Relaxed structures from a DFT study of interstitial H near the interface of amorphous HfO2 on amorphous InGaZn4O7

They can include metastable forms and reference structures, such as a clean host or a free molecule. Learned potentials proposed many of the starting structures, and made any amorphous part.

A periodic cell (Ga22HHf80In22O314Zn88, charge -1), relaxed in HSE06:
527
Lattice="11 11 0 -11 11 0 0 0 26.5684" pbc="T T T"
O -6.621 8.606 0.129
O 4.393 8.606 0.108
O -0.057 18.105 0.542
O 2.946 6.471 0.642
O -0.055 7.107 0.556
O 2.933 17.474 0.651
In 1.473 2.511 0.84
In 1.477 13.508 0.823
O -4.237 8.955 0.914
O 6.774 8.959 0.902
O -1.295 9.491 0.891
O -1.283 20.489 0.886
Zn 0.149 10.784 1.04
Zn 0.16 21.783 1.048
Zn -3.663 7.09 1.111
Zn -3.659 18.092 1.097
O -4.842 5.536 1.317
O -4.832 16.537 1.319
Zn -8.145 8.363 1.442
Zn 2.856 8.37 1.403
Zn -5.098 12.777 1.414
Zn 5.907 12.777 1.398
O 1.272 15.463 1.446
O 1.292 4.471 1.456
O -9.145 9.958 1.508
O 1.859 9.966 1.475
O -5.846 10.965 1.516
O 5.16 10.967 1.496
In -3.029 10.497 1.57
In 7.985 10.498 1.56
O -0.129 1.582 2.018
Zn 4.417 6.024 1.955
O -0.13 12.579 2.011
Zn 4.416 17.035 1.966
Zn 3.32 11.065 2.146
Zn -0.837 7.916 2.185
Zn -7.685 11.064 2.166
Zn -0.828 18.912 2.177
O -3.177 12.419 2.291
O 7.827 12.417 2.282
O 2.633 12.871 2.448
Zn -5.473 9.135 2.5
Zn 5.534 9.156 2.482
O -8.373 12.872 2.468
O -5.591 14.212 2.592
O 5.415 14.202 2.581
O -2.109 4.112 2.69
Zn -4.088 4.361 2.701
O -2.102 15.107 2.69
Zn -4.081 15.36 2.702
Ga -1.695 2.353 2.759
O -2.572 7.232 2.786
O 4.232 7.813 2.848
Ga -1.693 13.346 2.764
O -2.567 18.226 2.777
O -6.783 7.803 2.883
Zn 1.483 5.168 3.202
Zn 1.476 16.16 3.192
O 3.464 5.425 3.61
O -3.96 9.943 3.57
O 7.044 9.948 3.567
O 3.457 16.406 3.595
Zn 0.99 1.849 3.718
O 0.118 6.488 3.665
Zn 0.995 12.84 3.697
In -7.255 14.206 3.735
In 3.746 14.207 3.717
O 0.119 17.497 3.66
O -0.73 9.156 3.917
O -0.744 20.159 3.928
O -7.028 10.591 4.022
O 3.987 10.578 4.001
In -1.961 5.696 4.125
In -1.947 16.687 4.123
O 1.738 3.532 4.433
Zn 8.209 8.645 4.39
Zn -2.786 8.674 4.437
Zn -5.226 11.2 4.41
Zn 5.781 11.232 4.392
O 1.733 14.518 4.422
O -1.036 1.877 4.496
O -1.03 12.869 4.5
O -3.916 4.883 4.621
Ga 3.648 7.069 4.564
O 2.197 8.341 4.588
O -3.903 15.876 4.623
Ga 3.602 18.026 4.617
O 2.184 19.355 4.593
Zn -0.847 10.931 4.719
Zn 10.137 10.94 4.715
Ga 0.409 7.935 4.772
Ga 0.403 18.941 4.779
O -5.98 13.073 5.047
O 5.021 13.083 5.033
O -9.729 11.304 5.099
O 1.279 11.297 5.069
Ga -8.269 10.03 5.179
Ga 2.741 10.029 5.163
Zn -4.627 14.361 5.491
Zn 6.368 14.372 5.503
O -2.724 7.187 5.67
O -5.959 7.392 5.704
O 5.066 7.397 5.68
O -2.7 18.186 5.66
Zn 1.044 4.679 5.913
O -0.96 4.951 5.859
Zn 1.06 15.665 5.911
O -0.946 15.947 5.861
Zn -1.431 3.055 6.096
Zn -4.486 6.153 6.08
O -2.108 10.399 6.088
O 8.899 10.448 6.115
Zn -1.423 14.046 6.105
Zn -4.465 17.148 6.08
O 2.386 17.087 6.208
O 2.366 6.074 6.297
O -4.997 10.829 6.396
O 6.01 10.874 6.383
O 0.073 7.921 6.569
Ga 1.198 12.34 6.626
O 0.098 18.937 6.588
Ga 1.198 1.336 6.66
Zn 5.363 8.999 6.738
O -3.228 13.411 6.723
O 7.769 13.438 6.739
Zn -5.687 8.95 6.841
Zn -6.308 12.304 6.783
Zn 4.678 12.346 6.78
O 0.469 2.98 6.924
O -7.726 9.499 6.9
O 3.309 9.496 6.869
Ga -3.317 11.494 6.927
Ga 7.681 11.533 6.945
O 0.478 13.983 6.931
O -5.632 15.518 6.891
O 5.348 15.515 6.889
In -1.546 6.561 7.321
Zn -0.822 9.556 7.35
In -1.52 17.558 7.316
Zn -0.828 20.576 7.336
O -8.13 12.124 7.4
O 2.861 12.119 7.361
Zn 3.714 5.302 7.488
Zn 3.693 16.314 7.469
Zn 2.03 18.698 7.54
Zn 1.983 7.64 7.553
O 0.131 0.283 7.727
O 0.129 11.27 7.678
O -3.389 5.556 7.993
O -3.355 16.535 7.973
O 6.348 8.355 8.338
O -4.727 8.357 8.447
Ga 2.672 10.457 8.449
In -4.412 14.67 8.421
In 6.555 14.709 8.446
Ga -8.305 10.472 8.505
O -5.735 13.023 8.517
O 5.213 13.072 8.52
Zn 0.655 3.889 8.716
O -0.324 5.565 8.721
O -1.614 8.39 8.739
O -3.262 11.263 8.732
O -0.329 16.561 8.745
O -1.633 19.405 8.719
O 1.483 9.069 8.829
O 7.687 11.291 8.753
Zn 0.566 14.829 8.771
O 3.505 17.902 8.75
O 2.62 4.153 8.898
O 3.509 6.9 8.861
O 2.557 15.173 8.918
O 1.496 20.1 8.892
Zn -7.65 13.368 9.212
Zn 3.285 13.389 9.264
Zn 4.644 8.373 9.44
Ga 0.248 11.934 9.406
Ga 0.268 0.933 9.455
In -4.262 6.526 9.615
O -6.77 10.292 9.636
O 4.207 10.269 9.577
Zn -5.173 11.553 9.643
Zn 5.731 11.581 9.622
In -4.23 17.459 9.6
Zn -6.429 8.347 9.7
O -0.624 13.505 9.687
O -0.293 2.602 9.823
In -3.261 9.373 9.837
In 7.673 9.374 9.79
O -8.929 11.816 9.824
O 2.051 11.766 9.767
O -5.637 15.92 10.015
O 5.346 15.967 10.062
In -0.126 19.946 10.222
In -0.052 8.924 10.27
Zn -2.552 12.473 10.299
In 3.319 5.511 10.444
O -0.802 10.856 10.397
O 10.122 10.888 10.378
Zn 8.242 12.388 10.438
O -3.624 14.162 10.39
O 7.349 14.158 10.409
In 3.289 16.607 10.41
Ga -0.712 5.926 10.453
Ga -0.711 16.932 10.476
O 6.09 7.988 10.825
O -2.554 6.128 10.857
O -2.556 17.117 10.891
O 0.567 7.112 11.031
O -4.714 8.081 10.959
H 1.483 13.771 11.036
O 6.901 11.014 11.093
O -3.944 11.069 11.1
O 4.089 13.099 11.084
O -6.918 13.152 11.056
O 0.488 18.183 11.067
Zn -5.394 14.382 11.36
Zn 5.548 14.395 11.379
O -7.235 7.447 11.516
O -1.977 8.875 11.493
In 3.372 11.035 11.536
In -7.64 11.069 11.549
O -2.089 19.891 11.466
Zn -2.576 4.298 11.635
Zn -2.503 15.241 11.627
O -0.572 4.582 11.721
O -0.505 15.564 11.712
Zn -0.227 2.658 11.781
Zn -0.08 13.601 11.757
O 1.672 9.813 11.917
O -9.387 9.971 11.989
O 2.302 4.659 12.082
O 3.749 6.9 12.083
Zn 2.1 7.955 12.106
Zn 2.036 19.101 12.08
Zn 9.429 10.639 12.225
Zn -1.594 10.678 12.215
O 2.466 15.92 12.197
O 9.083 12.627 12.281
O -1.842 12.685 12.257
Zn 2.58 13.811 12.3
Zn -8.238 13.744 12.427
Zn -2.739 7.415 12.5
Ga 5.195 7.974 12.516
O 4.732 9.732 12.509
Zn -2.692 18.401 12.534
Ga -5.812 8.083 12.584
O -6.206 9.896 12.611
Zn 6.337 10.811 12.946
Zn -4.534 10.867 12.931
O 1.029 1.93 13.012
Zn 0.56 5.513 13.064
Zn 0.627 16.537 13.055
O 5.178 15.024 13.205
O -5.833 15.07 13.154
O 0.887 12.677 13.322
O -4.493 7.047 13.428
O 6.53 7.077 13.431
O 3.79 11.885 13.497
O -7.294 12.052 13.48
O -2.805 4.124 13.561
Zn 3.512 5.203 13.608
Zn 1.039 10.763 13.592
O -2.779 15.149 13.56
O 1.389 7.228 13.74
Zn -9.949 10.955 13.712
O 1.45 18.255 13.708
O 6.541 12.634 13.795
O -4.425 12.687 13.765
Ga -2.682 13.312 13.82
Ga 8.263 13.294 13.848
Zn 3.534 16.004 13.828
O -1.478 6.68 13.861
O -0.813 9.995 13.867
O -1.421 17.712 13.864
O -0.796 21.028 13.871
Zn -4.487 5.112 13.997
Zn -4.481 16.117 13.981
Zn -0.303 8.14 14.328
O -3.808 9.622 14.288
O 7.158 9.626 14.291
O 2.908 14.15 14.298
Zn -0.236 19.184 14.296
O 2.99 3.312 14.432
O -6.491 8.239 14.617
Zn -6.901 10.361 14.599
O -0.037 4.343 14.655
Zn 4.053 10.313 14.686
Hf -6.159 13.309 14.664
Hf 4.796 13.252 14.665
O -0.011 15.359 14.657
O 4.466 8.335 14.761
O -8.788 9.841 14.933
Hf 1.176 2.78 15.008
O 2.074 9.956 15.054
Hf 1.08 13.733 15.062
O -1.718 12.536 15.165
O 9.279 12.543 15.175
Hf -1.702 16.315 15.339
Hf -1.711 5.3 15.353
O 3.11 5.874 15.436
Hf 2.529 7.805 15.417
Hf -2.234 10.353 15.391
Hf 8.739 10.36 15.373
Hf 2.58 18.801 15.378
Hf -4.474 7.883 15.506
Hf 6.507 7.895 15.522
O 3.085 16.843 15.49
O 0.955 0.957 15.643
O -3.72 5.934 15.626
O -3.714 16.943 15.61
O -6.175 11.761 16.005
O -5.853 14.848 16.01
O 5.093 14.835 16.017
O 0.61 7.868 16.131
O -2.524 8.367 16.12
O 4.771 11.763 16.069
O 0.645 18.976 16.112
O -2.533 19.38 16.111
O -2.788 3.793 16.229
O -2.759 14.811 16.239
O 0.737 12.273 16.325
O -0.708 9.996 16.61
O -3.404 11.458 16.618
O 7.549 11.474 16.575
O -0.742 21.029 16.608
O 1.87 3.392 16.837
O 1.982 14.44 16.804
Hf -9.689 10.335 16.872
O -5.64 6.58 17.001
O 5.379 6.579 17.007
O -5.146 9.136 16.964
O 5.875 9.125 17.014
Hf 1.315 10.374 17.024
Hf 3.426 4.714 17.095
O -1.163 17.062 17.128
O -1.203 6.042 17.154
O -8.094 8.786 17.176
O 2.877 8.781 17.213
Hf -2.196 13.104 17.213
Hf 8.753 13.092 17.209
Hf 3.455 15.749 17.186
Hf -4.383 4.719 17.371
Hf -4.375 15.721 17.367
Hf -0.889 19.07 17.446
Hf -0.891 8.049 17.468
Hf -5.131 11.106 17.674
Hf 5.852 11.096 17.687
O -0.708 14.52 18.036
O -0.743 3.527 18.055
O -9.039 11.737 18.091
Hf 4.479 7.943 18.178
Hf -6.514 7.961 18.172
O -0.851 1.045 18.301
O 2.124 11.642 18.308
O -3.729 13.835 18.303
O 7.251 13.85 18.309
O 2.995 6.239 18.353
O -0.886 12.019 18.381
Hf 0.991 13.266 18.357
O 3.027 17.3 18.429
Hf 0.915 2.337 18.52
O -6.106 15.261 18.478
O 4.934 15.272 18.528
O 0.363 9.373 18.65
O 0.351 20.399 18.622
O -3.302 16.816 18.738
O -3.331 5.813 18.752
O -2.238 8.657 18.938
O -2.229 19.662 18.92
O -6.264 9.903 18.951
O 4.735 9.883 18.971
O 7.479 11.268 19.034
O -3.564 11.247 19.087
Hf -1.453 5.109 19.196
O -5.912 12.502 19.213
O 5.108 12.494 19.23
O 2.334 14.814 19.214
Hf -1.421 16.099 19.171
O 2.304 3.8 19.263
O 0.295 6.847 19.349
O 0.316 17.86 19.339
Hf -1.686 10.613 19.609
Hf 9.349 10.614 19.568
O -5.377 7.449 19.838
O 5.628 7.42 19.829
Hf 1.839 5.668 20.104
Hf -6.817 14.231 20.074
Hf 4.176 14.221 20.091
Hf 1.842 16.666 20.123
Hf -3.348 7.687 20.306
Hf 7.664 7.672 20.281
Hf -3.802 12.986 20.334
Hf 7.19 12.977 20.313
O -2.36 3.62 20.367
Hf 1.054 8.751 20.404
O -2.331 14.616 20.353
Hf 1.051 19.76 20.37
O 0.61 1.99 20.514
O 0.647 12.986 20.454
O -8.61 10.303 20.573
O 2.401 10.265 20.644
Hf -6.651 10.969 20.556
Hf 4.344 10.96 20.563
O -0.077 4.667 20.741
O 2.727 7.552 20.673
O -0.051 15.676 20.718
O 2.697 18.564 20.753
O -2.036 6.388 20.939
O -2.041 12.12 20.893
O 8.967 12.114 20.851
O -2.018 17.384 20.922
O -0.137 21.328 21.042
O -0.144 10.319 21.057
O -5.109 14.431 21.095
O 5.889 14.4 21.117
O 3.571 4.993 21.206
O -7.677 12.664 21.169
O 3.338 12.657 21.187
O 3.566 15.977 21.22
O -2.668 9.502 21.313
O 8.344 9.502 21.285
O 6.149 11.506 21.437
O -4.87 11.523 21.454
Hf -0.934 13.725 21.505
Hf -1.005 2.728 21.569
Hf -6.316 7.367 21.68
Hf 4.688 7.364 21.671
Hf -9.427 11.716 21.829
Hf 1.569 11.729 21.808
O -6.293 9.432 21.886
O 4.725 9.423 21.886
O -0.061 7.952 22.074
O 6.717 7.957 22.147
O -0.053 18.962 22.055
O -4.301 7.972 22.171
O 1.389 5.908 22.325
O 1.385 16.891 22.337
Hf -0.795 5.88 22.47
Hf -0.794 16.876 22.463
O -5.249 5.873 22.648
O 5.732 5.881 22.663
Hf -4.416 10.03 22.718
Hf 6.608 10.012 22.692
O -3.222 13.508 22.678
O 7.852 13.528 22.67
Hf -1.106 20.847 22.848
O -0.165 1.143 22.942
Hf -1.111 9.848 22.868
O -0.164 12.151 22.922
O 1.713 14.211 22.929
O 1.722 3.226 22.954
O -9.424 9.718 23.001
O 1.553 9.696 23.029
Hf -4.483 15.055 22.978
Hf 6.529 15.054 22.971
Hf 2.937 4.652 23.14
O -0.707 3.926 23.2
O -0.717 14.916 23.16
Hf 2.93 15.636 23.154
O -2.727 5.476 23.448
O 3.564 7.282 23.367
O -2.729 16.476 23.435
O 3.579 18.267 23.378
Hf 1.551 18.692 23.424
Hf 1.534 7.683 23.463
O -2.725 10.864 23.571
O 8.284 10.868 23.553
O -6.394 14.464 23.63
O 4.611 14.465 23.626
O -2.162 8.249 23.794
O -8.634 11.969 23.772
O 2.359 11.96 23.767
O -2.161 19.252 23.777
Hf -3.898 7.066 24.101
Hf -3.893 18.066 24.092
O -5.286 11.579 24.244
O 5.726 11.589 24.235
Hf 0.525 2.459 24.487
O -0.041 6.713 24.49
O -4.943 8.883 24.506
O 6.069 8.884 24.486
Hf 0.517 13.453 24.47
O -0.031 17.724 24.468
Hf -3.261 12.497 24.637
Hf 7.751 12.49 24.637
O -0.253 9.685 24.78
Hf 4.051 12.857 24.839
O -0.242 20.682 24.756
Zn -1.875 4.124 24.891
O 2.452 5.667 24.851
Hf -6.95 12.863 24.853
Zn -1.874 15.122 24.869
O 2.46 16.658 24.861
Hf -9.177 10.42 24.987
Hf 1.821 10.418 24.994
O -3.831 14.57 24.973
O 7.165 14.557 24.966
O -1.468 2.09 25.106
O -1.472 13.089 25.089
O -5.411 6.111 25.259
O 5.596 6.113 25.261
O 2.135 8.399 25.28
O 2.14 19.403 25.251
Hf -7.104 7.149 25.474
Hf 3.904 7.148 25.46
O 2.384 2.895 25.58
O 2.382 13.9 25.555
Hf -1.147 19.088 25.633
O -0.021 4.1 25.734
Hf -1.158 8.088 25.652
O 3.656 11.007 25.745
O -0.025 15.107 25.702
O -7.351 11.01 25.757
O -2.817 6.99 25.916
O -2.809 17.994 25.903
O 0.816 0.876 26.047
Hf 5.558 10.174 26.045
O 0.811 11.884 26.041
Hf -5.452 10.172 26.064
O -3.734 11.383 26.317
O 7.279 11.379 26.307
Zn -5.1 15.39 26.265
Zn 5.888 15.388 26.258
Hf 1.081 5.638 26.391
O -5.909 13.595 26.375
O 5.08 13.594 26.368
Hf 1.077 16.634 26.383
